Relaxed structures: Ccce AuSn4(001) on Pnma SrH2(001)

2 cells of AuSn4(001) on 3 of SrH2(001), with [100] along [100]; the film is strained by −2.6% and −3.3% in the plane and +3.1% along its normal. The learned potential PET-MAD placed the film on the substrate, for up to three pairs of terminations. DFT then relaxed up to 6 Å on each side of the interface, with the rest of the substrate held and the rest of the film rigid, and the same atoms of each slab alone.

The interface (8 Au, 60 H, 32 Sn and 30 Sr atoms), relaxed in r2SCAN+rVV10:
130
Lattice="0 6.319 0 -11.494 0 0 0 0 44.8" pbc="T T F"
H -10.528 6.107 7.01
H -6.697 6.107 7.01
H -2.866 6.107 7.01
Sr -8.618 4.748 7.405
Sr -4.787 4.748 7.405
Sr -0.955 4.748 7.405
H -8.62 2.343 7.461
H -4.789 2.343 7.461
H -0.958 2.343 7.461
H -10.537 4.014 8.644
H -6.705 4.014 8.644
H -2.874 4.014 8.644
Sr -10.535 1.609 8.799
Sr -6.704 1.609 8.799
Sr -2.872 1.609 8.799
H -8.623 6.146 9.426
H -4.792 6.146 9.426
H -0.961 6.146 9.426
H -8.622 3.001 10.428
H -4.791 3.001 10.428
H -0.96 3.001 10.428
Sr -10.536 4.798 10.9
Sr -6.704 4.798 10.9
Sr -2.873 4.798 10.9
H -10.536 0.925 11.174
H -6.705 0.925 11.174
H -2.873 0.925 11.174
H -8.62 5.398 12.199
H -4.789 5.398 12.199
H -0.958 5.398 12.199
Sr -8.62 1.513 12.501
Sr -4.789 1.513 12.501
Sr -0.958 1.513 12.501
H -10.536 3.328 12.979
H -6.705 3.328 12.979
H -2.874 3.328 12.979
H -10.536 0.169 14.026
H -6.705 0.169 14.026
H -2.874 0.169 14.026
Sr -8.62 4.673 14.504
Sr -4.789 4.673 14.504
Sr -0.958 4.673 14.504
H -8.62 2.239 14.806
H -4.789 2.239 14.806
H -0.958 2.239 14.806
H -10.536 4.08 15.842
H -6.705 4.08 15.842
H -2.874 4.08 15.842
Sr -10.536 1.646 16.144
Sr -6.705 1.646 16.144
Sr -2.874 1.646 16.144
H -8.62 6.15 16.622
H -4.789 6.15 16.622
H -0.958 6.15 16.622
H -8.62 2.991 17.669
H -4.789 2.991 17.669
H -0.958 2.991 17.669
Sr -10.536 4.806 18.147
Sr -6.705 4.806 18.147
Sr -2.874 4.806 18.147
H -10.536 0.921 18.449
H -6.705 0.921 18.449
H -2.874 0.921 18.449
H -8.609 5.368 19.473
H -4.806 5.407 19.47
H -0.952 5.379 19.455
Sr -8.594 1.5 19.758
Sr -4.784 1.503 19.816
Sr -0.985 1.489 19.76
H -2.929 3.354 20.233
H -10.523 3.251 20.345
H -6.672 3.355 20.271
H -10.449 0.179 21.071
H -2.924 0.06 21.214
H -6.739 0.108 21.319
Sr -0.966 4.661 21.742
Sr -4.81 4.633 21.753
Sr -8.62 4.69 21.783
H -1.16 2.329 22.021
H -8.445 2.279 22.081
H -4.764 2.275 22.171
Sr -10.575 1.722 23
H -10.526 4.094 23.031
H -0.851 0.125 23.177
H -6.734 4.064 23.354
Sr -2.835 1.28 23.462
Sr -6.634 1.468 23.514
H -2.971 3.935 23.507
H -4.795 6.284 23.456
H -8.795 0.144 23.715
Sn -3.691 4.088 25.342
Sn -6.617 4.477 25.35
Sn -9.092 0.173 25.699
Sn -0.438 1.218 25.834
Au -7.737 2.339 26.629
Au -2.126 5.675 26.826
Sn -3.461 1.745 27.336
Sn -6.067 0.292 27.724
Sn -0.621 3.474 27.67
Sn -9.306 4.4 27.826
Sn -6.229 3.422 28.789
Sn -0.477 0.381 28.854
Sn -9.188 1.381 28.924
Sn -3.563 4.605 28.932
Au -7.714 5.567 29.942
Au -2.018 2.455 29.951
Sn -3.527 0.318 31.063
Sn -6.256 1.468 31.058
Sn -9.274 3.478 31.063
Sn -0.509 4.627 31.058
Sn -9.274 0.318 32.178
Sn -0.509 1.467 32.176
Sn -3.527 3.477 32.178
Sn -6.256 4.626 32.176
Au -7.765 2.467 33.305
Au -2.018 5.627 33.305
Sn -6.245 0.383 34.359
Sn -3.537 1.396 34.36
Sn -0.498 3.543 34.359
Sn -9.284 4.555 34.36
Sn -0.487 0.229 35.663
Sn -9.285 1.556 35.673
Sn -6.234 3.389 35.663
Sn -3.538 4.715 35.673
Au -2.02 2.466 36.391
Au -7.767 5.625 36.391
Sn -3.198 0.446 37.797
Sn -6.563 1.325 37.778
Sn -8.945 3.605 37.797
Sn -0.816 4.484 37.778

The strained slab of Ccce AuSn4(001) alone (8 Au and 32 Sn atoms), relaxed in r2SCAN+rVV10:
40
Lattice="0 6.319 0 -11.494 0 0 0 0 25.6" pbc="T T F"
Sn -8.976 0.462 6.649
Sn -0.698 1.252 6.648
Sn -3.022 3.508 6.604
Sn -6.665 4.532 6.606
Au -7.725 2.455 8.012
Au -1.964 5.585 8.011
Sn -6.212 0.177 8.776
Sn -3.474 1.546 8.774
Sn -0.452 3.311 8.771
Sn -9.234 4.729 8.774
Sn -0.464 0.387 10.04
Sn -9.221 1.337 10.045
Sn -6.204 3.532 10.04
Sn -3.481 4.51 10.043
Au -1.975 2.441 11.16
Au -7.711 5.598 11.161
Sn -3.477 0.286 12.248
Sn -6.206 1.436 12.243
Sn -9.224 3.446 12.248
Sn -0.459 4.595 12.243
Sn -9.225 0.286 13.362
Sn -0.459 1.435 13.36
Sn -3.478 3.445 13.362
Sn -6.206 4.594 13.36
Au -7.715 2.435 14.489
Au -1.968 5.595 14.489
Sn -6.195 0.351 15.544
Sn -3.487 1.364 15.544
Sn -0.448 3.511 15.544
Sn -9.234 4.523 15.544
Sn -0.437 0.197 16.848
Sn -6.184 3.357 16.848
Sn -9.235 1.524 16.857
Sn -3.488 4.683 16.857
Au -1.97 2.434 17.576
Au -7.718 5.593 17.576
Sn -3.148 0.414 18.981
Sn -6.513 1.293 18.962
Sn -8.895 3.573 18.981
Sn -0.766 4.452 18.962
